Relaxed structures from a DFT study of Ge on Mo's site in free-standing monolayer 2H-MoS2

They can include metastable forms and reference structures, such as a clean host or a free molecule. Learned potentials proposed many of the starting structures, and made any amorphous part.

A slab (GeMo35S72), relaxed in HSE06:
108
Lattice="18.902 0 0 -9.451 16.3696 0 0 0 19" pbc="T T F"
S -1.574 4.592 7.933
S 1.594 4.584 7.941
S 3.153 7.288 7.947
S -1.574 10.004 7.949
S 1.568 10.003 7.949
S 4.712 9.991 7.949
S -6.261 12.71 7.935
S -0.004 12.726 7.949
S 6.247 12.69 7.932
S 4.662 15.434 7.932
S -4.684 15.457 7.941
S -1.563 15.456 7.948
S 1.558 15.454 7.949
S 3.185 1.838 7.957
S 6.321 1.82 7.955
S 9.456 1.821 7.951
S 12.596 1.819 7.952
S 15.757 1.811 7.971
S 0.014 1.858 7.993
S 11.029 4.549 7.953
S 4.738 4.563 7.954
S 7.884 4.551 7.952
S 14.176 4.55 7.952
S -3.151 7.284 7.951
S 0.003 7.288 7.953
S 6.305 7.278 7.951
S 9.455 7.277 7.953
S 12.603 7.276 7.951
S -4.718 9.999 7.952
S 7.874 9.998 7.952
S 11.029 10.002 7.953
S -3.139 12.728 7.954
S 3.126 12.717 7.95
S 9.448 12.74 7.972
S 7.791 15.41 7.986
S -7.834 15.451 7.993
Ge 0.027 0.015 9.501
Mo 3.242 0.026 9.501
Mo 9.45 -0.001 9.5
Mo 4.751 2.742 9.501
Mo 7.889 2.733 9.501
Mo 11.027 2.729 9.5
Mo 14.169 2.731 9.5
Mo -1.589 2.823 9.5
Mo 1.643 2.794 9.501
Mo -3.149 5.47 9.5
Mo 0.005 5.472 9.5
Mo 3.156 5.485 9.5
Mo 6.312 5.465 9.5
Mo 9.456 5.459 9.5
Mo 12.604 5.46 9.5
Mo -4.725 8.185 9.5
Mo -1.575 8.192 9.5
Mo 1.578 8.192 9.5
Mo 4.725 8.184 9.5
Mo 7.877 8.185 9.501
Mo 11.031 8.185 9.501
Mo -6.288 10.908 9.501
Mo -3.143 10.909 9.501
Mo -0.003 10.911 9.5
Mo 3.138 10.903 9.5
Mo 6.28 10.895 9.5
Mo 9.45 10.904 9.501
Mo -7.801 13.581 9.501
Mo -4.709 13.637 9.501
Mo -1.567 13.64 9.501
Mo 1.561 13.635 9.5
Mo 4.695 13.623 9.5
Mo 7.785 13.559 9.5
Mo 6.184 16.332 9.499
Mo -3.123 16.36 9.501
Mo 3.124 16.361 9.5
S 3.185 1.839 11.045
S 6.321 1.821 11.047
S 9.456 1.821 11.049
S 12.596 1.819 11.048
S 15.757 1.811 11.029
S 0.013 1.859 11.008
S 11.029 4.549 11.047
S 14.176 4.55 11.048
S 4.737 4.564 11.047
S 7.884 4.551 11.049
S -3.151 7.284 11.049
S 0.003 7.287 11.047
S 6.305 7.278 11.049
S 9.455 7.277 11.048
S 12.603 7.276 11.05
S -4.718 9.999 11.049
S 7.873 9.998 11.049
S 11.028 10.002 11.048
S -3.138 12.728 11.048
S 3.126 12.718 11.049
S 9.447 12.74 11.03
S 7.791 15.411 11.013
S -7.834 15.452 11.009
S -1.574 4.592 11.067
S 1.594 4.584 11.06
S 3.153 7.288 11.053
S -1.574 10.004 11.052
S 1.568 10.002 11.052
S 4.712 9.991 11.051
S -6.261 12.71 11.068
S -0.004 12.726 11.052
S 6.247 12.69 11.068
S 4.663 15.434 11.067
S -4.684 15.457 11.061
S -1.562 15.456 11.053
S 1.558 15.454 11.051

A slab (GeMo35S72, charge -1, net moment 1 μB), relaxed in r2SCAN+rVV10:
108
Lattice="19.0338 0 0 -9.5169 16.4837 0 0 0 19" pbc="T T F"
S 6.357 1.828 7.947
S 9.522 1.829 7.945
S 12.694 1.827 7.946
S -1.584 4.644 7.923
S 1.602 4.632 7.931
S 4.764 4.589 7.948
S 7.936 4.578 7.946
S 11.109 4.576 7.947
S 14.282 4.577 7.946
S -3.172 7.342 7.942
S 3.176 7.344 7.939
S 6.347 7.325 7.945
S 9.521 7.322 7.945
S 12.694 7.323 7.945
S 0.004 7.351 7.943
S -4.747 10.069 7.941
S -1.583 10.079 7.94
S 1.581 10.077 7.941
S 4.745 10.063 7.939
S 7.925 10.063 7.948
S 11.112 10.065 7.947
S -6.318 12.797 7.933
S -3.162 12.815 7.945
S -0.003 12.816 7.94
S 3.153 12.806 7.943
S 6.309 12.782 7.931
S 4.703 15.534 7.923
S -4.722 15.556 7.933
S -1.575 15.561 7.941
S 1.573 15.56 7.942
S 3.187 1.842 7.954
S 15.887 1.817 7.97
S 0.008 1.907 7.987
S 9.516 12.801 7.952
S 7.868 15.525 7.987
S -7.91 15.558 7.994
Mo 3.253 0.002 9.5
Mo 7.94 2.746 9.5
Mo 11.108 2.742 9.5
Mo 14.28 2.745 9.5
Mo 1.645 2.837 9.5
Mo 4.772 2.753 9.5
Mo -1.59 2.869 9.5
Mo -3.169 5.519 9.5
Mo 0.005 5.528 9.5
Mo 3.176 5.529 9.5
Mo 6.351 5.497 9.5
Mo 9.522 5.492 9.5
Mo 12.697 5.493 9.5
Mo -4.754 8.245 9.5
Mo 4.757 8.244 9.5
Mo 7.932 8.235 9.5
Mo 11.109 8.235 9.5
Mo -1.585 8.257 9.5
Mo 1.59 8.256 9.5
Mo -6.322 10.979 9.5
Mo -3.164 10.985 9.5
Mo -0.001 10.99 9.5
Mo 3.162 10.98 9.5
Mo 6.318 10.969 9.5
Mo 9.519 10.974 9.5
Mo 7.887 13.642 9.5
Mo -4.744 13.728 9.5
Mo -1.578 13.732 9.5
Mo 1.575 13.728 9.5
Mo 4.733 13.716 9.5
Mo 11.137 13.666 9.5
Mo 6.239 16.426 9.5
Ge -9.517 16.481 9.501
Mo -3.15 16.469 9.5
Mo 0 16.479 9.5
Mo 3.153 16.469 9.5
S 3.187 1.842 11.046
S 15.887 1.817 11.029
S 0.008 1.907 11.013
S 9.516 12.801 11.048
S 7.868 15.525 11.014
S -7.91 15.558 11.006
S 6.357 1.828 11.053
S 9.522 1.829 11.056
S 12.694 1.827 11.054
S -1.585 4.644 11.077
S 1.602 4.632 11.07
S 4.764 4.589 11.053
S 7.936 4.578 11.055
S 11.109 4.575 11.054
S 14.282 4.577 11.054
S -3.172 7.342 11.058
S 3.176 7.344 11.061
S 6.347 7.325 11.056
S 9.521 7.322 11.055
S 12.694 7.323 11.056
S 0.004 7.351 11.057
S -4.747 10.069 11.06
S -1.583 10.079 11.06
S 1.581 10.077 11.06
S 4.745 10.063 11.061
S 7.925 10.063 11.053
S 11.112 10.065 11.053
S -6.318 12.797 11.067
S -3.162 12.815 11.056
S -0.002 12.816 11.06
S 3.154 12.806 11.057
S 6.308 12.782 11.069
S 4.703 15.534 11.077
S -4.722 15.556 11.068
S -1.575 15.561 11.06
S 1.573 15.56 11.058

A slab (GeMo35S72, charge -1, net moment 1 μB), relaxed in HSE06:
108
Lattice="18.902 0 0 -9.451 16.3696 0 0 0 19" pbc="T T F"
S -1.575 4.612 7.93
S 1.592 4.599 7.939
S 3.152 7.294 7.946
S -4.717 9.999 7.949
S -1.575 10.009 7.948
S 1.568 10.008 7.948
S 4.71 9.992 7.947
S -6.279 12.71 7.941
S -0.005 12.728 7.948
S 6.264 12.69 7.94
S 4.669 15.427 7.931
S -4.696 15.452 7.94
S -1.567 15.454 7.949
S 3.171 1.833 7.959
S 6.314 1.816 7.955
S 9.456 1.816 7.952
S 12.604 1.814 7.954
S 15.775 1.805 7.979
S 0.011 1.896 7.995
S 7.881 4.546 7.953
S 11.031 4.543 7.954
S 14.181 4.546 7.953
S 4.732 4.56 7.954
S -3.151 7.291 7.95
S 0.002 7.299 7.951
S 6.302 7.274 7.952
S 9.454 7.271 7.953
S 12.605 7.272 7.952
S 7.867 9.991 7.955
S 11.034 9.993 7.955
S -3.146 12.729 7.954
S 3.131 12.717 7.951
S 9.449 12.706 7.96
S 7.812 15.411 7.995
S -7.865 15.454 8.001
S 1.561 15.452 7.951
Mo 3.228 0.013 9.499
Mo 4.742 2.738 9.499
Mo 7.886 2.728 9.499
Mo 11.03 2.723 9.5
Mo 14.178 2.727 9.5
Mo -1.579 2.849 9.5
Mo 1.64 2.814 9.499
Mo -3.148 5.479 9.5
Mo 0.004 5.489 9.499
Mo 3.154 5.492 9.499
Mo 6.307 5.46 9.499
Mo 9.456 5.453 9.5
Mo 12.608 5.455 9.5
Mo -4.723 8.188 9.5
Mo -1.575 8.199 9.5
Mo 1.577 8.199 9.499
Mo 4.722 8.186 9.499
Mo 7.876 8.177 9.5
Mo 11.031 8.176 9.5
Mo -6.28 10.903 9.5
Mo -3.145 10.909 9.5
Mo -0.004 10.915 9.5
Mo 3.138 10.903 9.5
Mo 6.272 10.891 9.5
Mo 9.45 10.893 9.5
Mo 7.834 13.542 9.5
Mo -4.718 13.636 9.5
Mo -1.57 13.638 9.5
Mo 1.562 13.633 9.5
Mo 4.699 13.621 9.5
Mo 11.053 13.567 9.5
Mo 6.193 16.312 9.501
Ge -9.447 16.366 9.499
Mo -3.131 16.356 9.5
Mo -0.002 16.365 9.5
Mo 3.131 16.356 9.5
S 3.171 1.833 11.039
S 6.314 1.816 11.044
S 9.455 1.817 11.048
S 12.604 1.815 11.047
S 15.775 1.805 11.022
S 0.011 1.896 11.004
S 7.881 4.546 11.046
S 11.031 4.544 11.045
S 14.181 4.546 11.046
S 4.732 4.56 11.044
S -3.151 7.291 11.049
S 0.002 7.299 11.048
S 6.302 7.274 11.047
S 9.454 7.27 11.046
S 12.605 7.272 11.048
S 7.867 9.99 11.045
S 11.035 9.993 11.044
S -3.146 12.728 11.046
S 3.13 12.717 11.049
S 9.449 12.706 11.04
S 7.813 15.412 11.005
S -7.865 15.454 10.997
S 1.561 15.452 11.049
S -1.574 4.612 11.069
S 1.592 4.599 11.06
S 3.152 7.294 11.053
S -4.717 9.999 11.051
S -1.575 10.009 11.051
S 1.567 10.007 11.051
S 4.71 9.992 11.053
S -6.279 12.71 11.059
S -0.005 12.728 11.051
S 6.264 12.69 11.061
S 4.669 15.427 11.07
S -4.696 15.452 11.059
S -1.568 15.454 11.051

A slab (GeMo35S72, charge -2), relaxed in r2SCAN+rVV10:
108
Lattice="19.0338 0 0 -9.5169 16.4837 0 0 0 19" pbc="T T F"
S 6.349 1.825 7.948
S 9.516 1.827 7.945
S 12.683 1.824 7.949
S -1.594 4.628 7.93
S 1.591 4.626 7.93
S 4.755 4.585 7.947
S 7.929 4.577 7.946
S 11.103 4.577 7.947
S 14.277 4.585 7.949
S -3.172 7.342 7.94
S -0.001 7.345 7.943
S 3.169 7.341 7.939
S 6.341 7.326 7.945
S 9.516 7.326 7.946
S 12.691 7.326 7.945
S -4.744 10.066 7.939
S -1.582 10.075 7.939
S 1.579 10.075 7.939
S 4.742 10.065 7.939
S 7.922 10.07 7.948
S 11.11 10.07 7.948
S -6.307 12.79 7.929
S -3.156 12.809 7.943
S -0.001 12.813 7.939
S 3.154 12.809 7.943
S 6.304 12.79 7.93
S -4.714 15.548 7.929
S 4.711 15.547 7.93
S -1.574 15.557 7.939
S 1.571 15.557 7.94
S 3.175 1.833 7.958
S 15.857 1.832 7.96
S -0.002 1.883 7.998
S 9.515 12.814 7.957
S -7.885 15.54 7.995
S 7.883 15.54 7.996
Mo 4.763 2.749 9.499
Mo 7.932 2.744 9.499
Mo 11.099 2.744 9.5
Mo 14.269 2.749 9.501
Mo -1.628 2.835 9.501
Mo 1.627 2.833 9.5
Mo -3.169 5.526 9.5
Mo -0.001 5.523 9.5
Mo 3.167 5.525 9.499
Mo 6.343 5.497 9.499
Mo 9.516 5.493 9.499
Mo 12.689 5.497 9.5
Mo -4.753 8.245 9.5
Mo 4.751 8.244 9.499
Mo 7.926 8.239 9.499
Mo 11.105 8.239 9.499
Mo -1.587 8.255 9.5
Mo 1.585 8.255 9.499
Mo -6.316 10.976 9.499
Mo -3.161 10.981 9.499
Mo -0.001 10.988 9.499
Mo 3.159 10.981 9.499
Mo 6.314 10.976 9.499
Mo 9.516 10.981 9.499
Mo -7.877 13.655 9.5
Mo -4.735 13.721 9.499
Mo -1.575 13.728 9.499
Mo 1.573 13.728 9.5
Mo 4.732 13.721 9.5
Mo 7.875 13.655 9.5
Ge -9.516 16.481 9.5
Mo -6.248 16.475 9.5
Mo -3.148 16.463 9.499
Mo -0.001 16.475 9.5
Mo 3.145 16.462 9.5
Mo 6.246 16.473 9.5
S 3.176 1.833 11.042
S 15.857 1.832 11.042
S -0.001 1.884 11.005
S 9.516 12.814 11.043
S -7.885 15.54 11.004
S 7.884 15.541 11.003
S 6.349 1.824 11.051
S 9.516 1.827 11.054
S 12.682 1.824 11.052
S -1.593 4.628 11.071
S 1.592 4.627 11.07
S 4.756 4.585 11.051
S 7.929 4.577 11.052
S 11.103 4.577 11.053
S 14.277 4.585 11.052
S -3.172 7.342 11.06
S -0.001 7.345 11.056
S 3.169 7.341 11.059
S 6.341 7.326 11.054
S 9.516 7.326 11.053
S 12.69 7.326 11.054
S -4.744 10.066 11.06
S -1.582 10.076 11.06
S 1.579 10.075 11.059
S 4.742 10.065 11.059
S 7.922 10.07 11.051
S 11.11 10.07 11.051
S -6.306 12.79 11.07
S -3.156 12.809 11.056
S -0.001 12.813 11.06
S 3.153 12.809 11.056
S 6.304 12.789 11.069
S -4.714 15.547 11.069
S 4.711 15.547 11.071
S -1.574 15.557 11.059
S 1.571 15.556 11.06

A slab (GeMo35S72, charge -2), relaxed in HSE06:
108
Lattice="18.902 0 0 -9.451 16.3696 0 0 0 19" pbc="T T F"
S -1.582 4.594 7.938
S 1.583 4.593 7.938
S -3.148 7.292 7.948
S 3.149 7.291 7.948
S -4.71 9.997 7.948
S -1.57 10.007 7.948
S 1.57 10.006 7.948
S 4.711 9.996 7.948
S -6.264 12.702 7.939
S 0 12.725 7.948
S 6.264 12.702 7.938
S -4.681 15.443 7.938
S 4.681 15.443 7.938
S -1.562 15.45 7.948
S 1.562 15.45 7.948
S 3.16 1.824 7.966
S 6.309 1.813 7.957
S 9.452 1.816 7.953
S 12.594 1.813 7.956
S 15.744 1.824 7.966
S -0.001 1.868 8.006
S 7.876 4.547 7.955
S 11.027 4.547 7.955
S 4.725 4.556 7.956
S 14.178 4.556 7.957
S 0 7.293 7.952
S 6.299 7.276 7.953
S 9.451 7.276 7.955
S 12.604 7.276 7.953
S 7.868 9.999 7.957
S 11.035 10 7.957
S -3.135 12.723 7.952
S 3.135 12.723 7.952
S 9.451 12.722 7.966
S -7.832 15.435 8.006
S 7.832 15.435 8.004
Ge -0.001 0 9.502
Mo 4.735 2.733 9.5
Mo 7.88 2.726 9.5
Mo 11.023 2.726 9.5
Mo 14.168 2.733 9.5
Mo -1.621 2.814 9.5
Mo 1.622 2.812 9.5
Mo -3.146 5.489 9.5
Mo 0 5.482 9.5
Mo 3.147 5.488 9.5
Mo 6.301 5.46 9.5
Mo 9.451 5.456 9.5
Mo 12.601 5.46 9.5
Mo -4.719 8.188 9.5
Mo -1.575 8.198 9.5
Mo 1.575 8.198 9.5
Mo 4.72 8.188 9.5
Mo 7.873 8.182 9.5
Mo 11.03 8.182 9.5
Mo -6.271 10.9 9.5
Mo -3.138 10.906 9.5
Mo 0 10.913 9.5
Mo 3.139 10.906 9.5
Mo 6.271 10.9 9.5
Mo 9.451 10.903 9.5
Mo -7.825 13.558 9.5
Mo -4.703 13.628 9.5
Mo -1.564 13.634 9.5
Mo 1.564 13.634 9.5
Mo 4.703 13.628 9.5
Mo 7.826 13.559 9.5
Mo -6.203 16.368 9.501
Mo -3.124 16.35 9.5
Mo 0 16.362 9.5
Mo 3.124 16.35 9.5
Mo 6.204 16.366 9.499
S 3.16 1.824 11.035
S 6.309 1.813 11.044
S 9.452 1.816 11.046
S 12.594 1.813 11.043
S 15.744 1.823 11.034
S -0.001 1.87 10.996
S 7.876 4.547 11.045
S 11.027 4.547 11.045
S 4.725 4.556 11.043
S 14.178 4.556 11.043
S 0 7.293 11.047
S 6.299 7.276 11.046
S 9.451 7.276 11.045
S 12.604 7.276 11.046
S 7.867 9.999 11.043
S 11.035 10 11.044
S -3.135 12.723 11.047
S 3.135 12.723 11.047
S 9.45 12.722 11.035
S -7.832 15.435 10.995
S 7.831 15.436 10.995
S -1.582 4.595 11.062
S 1.583 4.593 11.062
S -3.148 7.292 11.052
S 3.149 7.291 11.051
S -4.71 9.997 11.052
S -1.57 10.007 11.051
S 1.57 10.006 11.051
S 4.71 9.996 11.051
S -6.263 12.702 11.062
S 0 12.725 11.051
S 6.264 12.702 11.061
S -4.681 15.443 11.062
S -1.561 15.45 11.052
S 1.562 15.45 11.051
S 4.681 15.442 11.061

A slab (GeMo35S72, charge +1, net moment 1 μB), relaxed in rev-vdW-DF2:
108
Lattice="19.0201 0 0 -9.5101 16.4719 0 0 0 19" pbc="T T F"
S 6.349 1.833 7.931
S 9.51 1.832 7.929
S 12.669 1.832 7.929
S 15.849 1.835 7.945
S -1.595 4.63 7.913
S 1.597 4.641 7.909
S 4.762 4.582 7.931
S 7.928 4.577 7.93
S 11.093 4.577 7.931
S 14.257 4.58 7.932
S -3.175 7.333 7.928
S -0.001 7.341 7.931
S 3.175 7.337 7.927
S 6.342 7.32 7.928
S 9.51 7.318 7.931
S 12.677 7.319 7.928
S -4.747 10.056 7.928
S -1.583 10.068 7.927
S 1.581 10.069 7.927
S 4.746 10.058 7.928
S 7.921 10.056 7.93
S 11.095 10.058 7.932
S -6.299 12.777 7.914
S -3.154 12.802 7.931
S 0 12.807 7.927
S 3.153 12.802 7.93
S 6.297 12.775 7.916
S 9.514 12.807 7.945
S -4.693 15.535 7.91
S 4.701 15.538 7.915
S -1.57 15.553 7.928
S 1.572 15.553 7.929
S 3.167 1.829 7.951
S 0.01 1.916 7.964
S -7.846 15.522 7.965
S 7.854 15.517 7.967
Ge 0.009 0.008 9.499
Mo 9.511 0.002 9.5
Mo 7.931 2.747 9.5
Mo 11.091 2.747 9.5
Mo 14.252 2.748 9.5
Mo -1.624 2.845 9.5
Mo 4.765 2.751 9.5
Mo 1.613 2.863 9.5
Mo -3.176 5.511 9.5
Mo 0.002 5.514 9.499
Mo 3.177 5.514 9.499
Mo 6.344 5.495 9.499
Mo 9.51 5.491 9.5
Mo 12.676 5.495 9.5
Mo -1.589 8.246 9.5
Mo 1.587 8.247 9.5
Mo 4.757 8.236 9.5
Mo 7.924 8.232 9.5
Mo 11.097 8.231 9.5
Mo 14.262 8.234 9.5
Mo -6.326 10.967 9.5
Mo -3.164 10.974 9.5
Mo -0.001 10.981 9.5
Mo 3.162 10.975 9.5
Mo 6.326 10.964 9.5
Mo 9.506 10.968 9.5
Mo -7.858 13.644 9.501
Mo -4.735 13.717 9.5
Mo -1.575 13.723 9.5
Mo 1.575 13.723 9.5
Mo 4.732 13.714 9.501
Mo 7.856 13.654 9.501
Mo -6.225 16.438 9.5
Mo 6.242 16.449 9.501
Mo -3.147 16.466 9.5
Mo 3.148 16.468 9.5
S 3.167 1.83 11.049
S 0.01 1.917 11.036
S -7.846 15.523 11.036
S 7.855 15.517 11.034
S 6.349 1.834 11.068
S 9.51 1.833 11.071
S 12.669 1.832 11.071
S 15.849 1.836 11.056
S -1.595 4.63 11.086
S 1.597 4.641 11.09
S 4.762 4.582 11.068
S 7.927 4.577 11.068
S 11.092 4.577 11.069
S 14.258 4.581 11.068
S -3.175 7.333 11.071
S -0.001 7.34 11.068
S 3.175 7.337 11.071
S 6.342 7.32 11.071
S 9.51 7.318 11.069
S 12.677 7.319 11.072
S -4.747 10.056 11.072
S -1.583 10.067 11.072
S 1.581 10.069 11.073
S 4.746 10.057 11.072
S 7.921 10.056 11.071
S 11.095 10.057 11.068
S -6.298 12.777 11.087
S -3.154 12.801 11.069
S 0 12.807 11.073
S 3.152 12.801 11.071
S 6.297 12.774 11.086
S 9.514 12.807 11.057
S -4.693 15.535 11.091
S 4.701 15.539 11.086
S -1.57 15.553 11.072
S 1.572 15.554 11.072

A slab (GeMo35S72, net moment 2 μB), relaxed in rev-vdW-DF2:
108
Lattice="19.0201 0 0 -9.5101 16.4719 0 0 0 19" pbc="T T F"
S 3.172 1.831 7.947
S 6.349 1.831 7.932
S 9.512 1.831 7.93
S 12.674 1.83 7.934
S 15.85 1.831 7.95
S -1.594 4.634 7.914
S 1.595 4.635 7.913
S 4.76 4.583 7.931
S 7.928 4.577 7.931
S 11.095 4.576 7.932
S 14.262 4.582 7.934
S -3.172 7.336 7.928
S 0.001 7.342 7.93
S 3.173 7.337 7.926
S 6.342 7.321 7.929
S 9.511 7.32 7.931
S 12.68 7.32 7.93
S -4.742 10.057 7.927
S -1.58 10.069 7.927
S 1.581 10.069 7.927
S 4.743 10.057 7.928
S 7.922 10.061 7.933
S 11.1 10.06 7.933
S -6.294 12.774 7.913
S -3.151 12.801 7.93
S 0.001 12.807 7.927
S 3.153 12.802 7.932
S 6.294 12.774 7.915
S 9.51 12.811 7.949
S -4.699 15.536 7.912
S 4.701 15.536 7.916
S -1.569 15.552 7.927
S 1.572 15.551 7.929
S 0 1.913 7.97
S -7.854 15.515 7.97
S 7.855 15.516 7.972
Ge 0.002 0.001 9.5
Mo 9.511 -0.001 9.5
Mo 7.93 2.746 9.499
Mo 11.092 2.746 9.5
Mo -1.616 2.849 9.501
Mo 1.617 2.849 9.499
Mo 4.765 2.751 9.498
Mo 14.257 2.751 9.501
Mo -3.173 5.518 9.5
Mo 0.001 5.519 9.499
Mo 3.175 5.518 9.498
Mo 6.343 5.495 9.498
Mo 9.511 5.491 9.499
Mo 12.679 5.494 9.5
Mo -4.753 8.237 9.499
Mo -1.586 8.248 9.499
Mo 1.587 8.248 9.499
Mo 4.755 8.237 9.499
Mo 7.924 8.233 9.499
Mo 11.098 8.233 9.499
Mo -6.317 10.965 9.499
Mo -3.16 10.974 9.499
Mo 0 10.981 9.5
Mo 3.161 10.974 9.5
Mo 6.319 10.965 9.5
Mo 9.511 10.971 9.5
Mo -7.851 13.648 9.5
Mo 7.852 13.648 9.501
Mo -4.731 13.713 9.499
Mo -1.573 13.723 9.499
Mo 1.574 13.722 9.501
Mo 4.731 13.713 9.501
Mo -6.234 16.448 9.499
Mo 6.236 16.448 9.502
Mo -3.144 16.462 9.498
Mo 3.146 16.462 9.501
S 3.173 1.832 11.05
S 0.001 1.914 11.03
S -7.852 15.516 11.029
S 7.856 15.516 11.03
S 6.349 1.831 11.065
S 9.511 1.832 11.069
S 12.673 1.831 11.068
S 15.85 1.832 11.053
S -1.594 4.635 11.086
S 1.596 4.635 11.085
S 4.76 4.583 11.065
S 7.927 4.577 11.066
S 11.094 4.577 11.067
S 14.262 4.584 11.067
S -3.172 7.337 11.072
S 0.001 7.342 11.068
S 3.173 7.336 11.071
S 6.342 7.321 11.068
S 9.511 7.32 11.067
S 12.68 7.321 11.069
S -4.742 10.057 11.071
S -1.58 10.069 11.072
S 1.581 10.069 11.072
S 4.743 10.056 11.072
S 7.922 10.06 11.066
S 11.1 10.06 11.066
S -6.293 12.774 11.086
S -3.152 12.802 11.068
S 0 12.807 11.072
S 3.152 12.801 11.07
S 6.295 12.773 11.087
S 9.512 12.81 11.052
S -4.699 15.536 11.085
S 4.7 15.536 11.088
S -1.57 15.552 11.071
S 1.571 15.551 11.073

A slab (GeMo35S72, charge -1, net moment 1 μB), relaxed in rev-vdW-DF2:
108
Lattice="19.0201 0 0 -9.5101 16.4719 0 0 0 19" pbc="T T F"
S 3.178 1.838 7.944
S 6.35 1.826 7.935
S 9.512 1.828 7.933
S 12.679 1.826 7.935
S -1.59 4.646 7.91
S 1.596 4.629 7.918
S 4.758 4.582 7.936
S 7.927 4.575 7.934
S 11.098 4.573 7.934
S 14.268 4.578 7.935
S -3.171 7.34 7.929
S 0.002 7.345 7.931
S 3.172 7.338 7.927
S 6.34 7.32 7.933
S 9.512 7.318 7.934
S 12.683 7.319 7.933
S -4.743 10.06 7.928
S -1.581 10.071 7.928
S 1.58 10.069 7.928
S 4.741 10.056 7.927
S 7.92 10.059 7.936
S 11.104 10.058 7.935
S -6.305 12.781 7.92
S -3.156 12.803 7.931
S -0.002 12.805 7.928
S 3.15 12.797 7.931
S 6.3 12.775 7.919
S 9.508 12.798 7.942
S -4.709 15.54 7.92
S -1.573 15.548 7.928
S 1.568 15.547 7.929
S 4.691 15.525 7.91
S 15.867 1.82 7.959
S -0.004 1.918 7.974
S -7.873 15.528 7.977
S 7.845 15.517 7.973
Ge 19.012 0.001 9.501
Mo 4.767 2.747 9.5
Mo 7.931 2.744 9.5
Mo 11.096 2.742 9.5
Mo 14.265 2.745 9.5
Mo 1.638 2.837 9.5
Mo -1.6 2.87 9.5
Mo -3.169 5.521 9.5
Mo 0.001 5.524 9.5
Mo 3.171 5.523 9.5
Mo 6.343 5.493 9.5
Mo 9.512 5.489 9.5
Mo 12.683 5.491 9.5
Mo -4.752 8.24 9.5
Mo 1.588 8.25 9.5
Mo 4.752 8.238 9.5
Mo 7.924 8.231 9.5
Mo 11.099 8.231 9.5
Mo -1.585 8.251 9.5
Mo -6.316 10.966 9.5
Mo -3.161 10.976 9.5
Mo -0.001 10.981 9.5
Mo 3.159 10.972 9.5
Mo 6.313 10.964 9.5
Mo 9.514 10.968 9.5
Mo 7.876 13.635 9.5
Mo -7.878 13.656 9.5
Mo -4.733 13.713 9.5
Mo -1.576 13.72 9.5
Mo 1.571 13.718 9.5
Mo 4.726 13.709 9.5
Mo 6.225 16.421 9.5
Mo -6.254 16.461 9.5
Mo -3.145 16.457 9.5
Mo -0.002 16.466 9.5
Mo 3.143 16.455 9.5
S 15.867 1.82 11.041
S -0.004 1.919 11.026
S -7.873 15.528 11.024
S 7.845 15.517 11.028
S 3.178 1.838 11.057
S 6.35 1.826 11.066
S 9.512 1.828 11.068
S 12.679 1.826 11.065
S -1.59 4.646 11.09
S 1.596 4.629 11.083
S 4.758 4.582 11.064
S 7.927 4.575 11.067
S 11.098 4.573 11.066
S 14.268 4.577 11.065
S -3.171 7.34 11.072
S 0.002 7.345 11.069
S 3.172 7.338 11.073
S 6.34 7.32 11.068
S 9.512 7.318 11.067
S 12.683 7.319 11.068
S -4.743 10.06 11.073
S -1.581 10.071 11.073
S 1.58 10.069 11.073
S 4.741 10.056 11.073
S 7.92 10.059 11.064
S 11.104 10.058 11.066
S -6.305 12.781 11.08
S -3.156 12.803 11.069
S -0.002 12.805 11.073
S 3.15 12.797 11.069
S 6.3 12.775 11.082
S 9.508 12.798 11.059
S -4.709 15.54 11.081
S -1.573 15.548 11.073
S 1.568 15.547 11.072
S 4.691 15.526 11.09
